Relaxed structures: Al0.1875Ga0.8125N/In0.0625Ga0.9375N on Al0.1875Ga0.8125N(0001)

Each layer is strained to the substrate's lattice, and an alloy is one quasirandom cell.

Bulk In0.0625Ga0.9375N, strained in its (0001) plane (In0.0625Ga0.9375N), relaxed in r2SCAN+rVV10:
{"group": "P3m1", "cell": {"a": 6.334, "c": 10.498}, "sites": [["Ga", "1a", 0, 0, 0.6251], ["Ga", "1c", "2/3", "1/3", 0.3739], ["Ga", "1c", "2/3", "1/3", 0.8755], ["Ga", "3d", 0.0019, 0.5009, 0.1241], ["Ga", "3d", 0.168, 0.336, 0.872], ["Ga", "3d", 0.1685, 0.3371, 0.3793], ["Ga", "3d", 0.5009, 0.0017, 0.6256], ["In", "1a", 0, 0, 0.1284], ["N", "1a", 0, 0, 0.3291], ["N", "1a", 0, 0, 0.8123], ["N", "1c", "2/3", "1/3", 0.0629], ["N", "1c", "2/3", "1/3", 0.5604], ["N", "3d", 0.0009, 0.5005, 0.3118], ["N", "3d", 0.1676, 0.3351, 0.5647], ["N", "3d", 0.1763, 0.3526, 0.056], ["N", "3d", 0.5011, 0.0023, 0.8106]]}

A superlattice of the two layers (6 Al, 40 Ga, 2 In and 48 N atoms), relaxed in r2SCAN:
96
Lattice="6.334 0 0 -3.167 5.4854 0 0 0 31.186" pbc="T T T"
N 3.167 3.613 0.637
N 1.596 0.947 0.698
N 4.738 0.947 0.698
N 0 3.63 0.677
Al 0 1.826 1.259
Al 3.167 1.832 1.291
Ga -1.59 4.566 1.295
Ga 1.59 4.566 1.295
N 0 1.828 3.149
N 3.167 1.874 3.183
N -1.621 4.549 3.241
N 1.621 4.549 3.241
Ga 1.582 0.922 3.829
Ga 4.752 0.922 3.829
Ga 0 3.648 3.84
Al 3.167 3.65 3.846
N 3.167 3.654 5.736
N 1.583 0.917 5.777
N 4.751 0.917 5.777
N 0 3.653 5.787
Ga 0 1.826 6.428
Ga 3.167 1.832 6.415
Ga -1.589 4.57 6.414
Ga 1.589 4.57 6.414
N 0 1.825 8.373
N 3.167 1.826 8.362
N -1.584 4.575 8.368
N 1.584 4.575 8.368
Ga 1.585 0.917 9.023
Ga 4.749 0.917 9.023
Ga 0 3.656 9.011
Ga 3.167 3.654 9.003
N 3.167 3.614 10.943
N 1.585 0.954 10.984
N 4.749 0.954 10.984
N 0 3.617 10.962
Al 0 1.827 11.578
Al 3.167 1.833 11.573
Ga -1.591 4.567 11.577
Ga 1.591 4.567 11.577
N 0 1.829 13.471
N 3.167 1.879 13.464
N -1.626 4.548 13.521
N 1.626 4.548 13.521
Ga 1.599 0.914 14.114
Ga 4.735 0.914 14.114
Ga 0 3.669 14.123
Al 3.167 3.65 14.144
N 1.676 0.865 16.046
N 4.658 0.865 16.046
N 3.167 3.654 16.057
N 0 3.76 16.052
Ga 3.167 1.827 16.748
Ga -1.582 4.574 16.74
Ga 1.582 4.574 16.74
In 0 1.827 16.802
N 3.167 1.827 18.72
N -1.582 4.574 18.716
N 1.582 4.574 18.716
N 0 1.829 18.908
Ga 1.602 0.904 19.425
Ga 4.732 0.904 19.425
Ga 0 3.68 19.423
Ga 3.167 3.659 19.373
N 3.167 3.658 21.331
N 1.593 0.909 21.374
N 4.741 0.909 21.374
N 0 3.668 21.372
Ga 0 1.83 22.001
Ga 3.167 1.838 22.01
Ga -1.591 4.567 22.01
Ga 1.591 4.567 22.01
N 0 1.829 23.97
N 3.167 1.841 23.955
N -1.594 4.565 23.955
N 1.594 4.565 23.955
Ga 1.595 0.907 24.594
Ga 4.739 0.907 24.593
Ga 0 3.671 24.597
Ga 3.167 3.657 24.632
N 1.674 0.861 26.528
N 4.66 0.861 26.528
N 0 3.76 26.533
N 3.167 3.657 26.602
Ga 3.167 1.817 27.237
Ga -1.575 4.577 27.242
Ga 1.575 4.577 27.242
In 0 1.825 27.289
N 3.167 1.822 29.208
N -1.58 4.576 29.218
N 1.58 4.576 29.218
N 0 1.825 29.398
Ga 1.605 0.906 29.927
Ga 4.729 0.906 29.927
Ga 0 3.677 29.917
Ga 3.167 3.653 29.865

A superlattice of the two layers (4 Al, 43 Ga, 1 In and 48 N atoms), relaxed in r2SCAN:
96
Lattice="6.334 0 0 -3.167 5.4854 0 0 0 31.186" pbc="T T T"
N 0 1.829 0.613
N 3.167 1.873 0.648
N -1.622 4.549 0.648
N 1.622 4.549 0.648
Ga 1.583 0.915 1.264
Ga 4.751 0.915 1.264
Ga 0 3.657 1.265
Al 3.167 3.658 1.271
N 1.583 0.915 3.212
N 4.751 0.915 3.212
N 0 3.657 3.216
N 3.167 3.658 3.165
Ga 3.167 1.835 3.847
Ga 0 1.828 3.858
Ga -1.589 4.57 3.852
Ga 1.589 4.57 3.852
N 0 1.827 5.807
N 3.167 1.829 5.798
N -1.585 4.573 5.807
N 1.585 4.573 5.807
Ga 1.586 0.917 6.459
Ga 4.749 0.917 6.459
Ga 0 3.657 6.45
Ga 3.167 3.654 6.451
N 1.586 0.953 8.423
N 4.748 0.953 8.423
N 0 3.619 8.403
N 3.167 3.615 8.397
Al 0 1.826 9.01
Al 3.167 1.829 9.022
Ga -1.586 4.57 9.028
Ga 1.586 4.57 9.028
N 0 1.828 10.898
N 3.167 1.87 10.919
N -1.619 4.551 10.977
N 1.619 4.551 10.977
Ga 1.585 0.921 11.574
Ga 4.749 0.921 11.574
Al 3.167 3.649 11.58
Ga 0 3.65 11.583
N 1.583 0.917 13.525
N 4.751 0.917 13.525
N 0 3.652 13.531
N 3.167 3.652 13.474
Ga 0 1.827 14.174
Ga 3.167 1.834 14.167
Ga -1.59 4.567 14.161
Ga 1.59 4.567 14.161
N 0 1.827 16.124
N 3.167 1.829 16.118
N -1.585 4.57 16.114
N 1.585 4.57 16.114
Ga 1.583 0.913 16.767
Ga 4.751 0.913 16.767
Ga 0 3.656 16.765
Ga 3.167 3.657 16.766
N 1.582 0.914 18.722
N 4.752 0.914 18.722
N 0 3.656 18.72
N 3.167 3.657 18.712
Ga 0 1.828 19.376
Ga 3.167 1.832 19.363
Ga -1.587 4.569 19.363
Ga 1.587 4.569 19.363
N 0 1.829 21.34
N 3.167 1.837 21.311
N -1.591 4.567 21.311
N 1.591 4.567 21.311
Ga 1.597 0.906 21.959
Ga 4.736 0.906 21.959
Ga 0 3.673 21.959
Ga 3.167 3.657 21.984
N 1.675 0.862 23.894
N 4.659 0.862 23.894
N 0 3.763 23.894
N 3.167 3.657 23.957
Ga 3.167 1.82 24.604
Ga -1.576 4.576 24.604
Ga 1.576 4.576 24.604
In 0 1.829 24.651
N 3.167 1.825 26.578
N -1.58 4.574 26.578
N 1.58 4.574 26.578
N 0 1.829 26.764
Ga 3.167 3.657 27.231
Ga 1.603 0.903 27.285
Ga 4.731 0.903 27.285
Ga 0 3.68 27.285
N 1.596 0.907 29.234
N 4.738 0.907 29.234
N 0 3.672 29.234
N 3.167 3.657 29.193
Ga 0 1.829 29.846
Ga 3.167 1.837 29.88
Ga -1.591 4.567 29.879
Ga 1.591 4.567 29.879
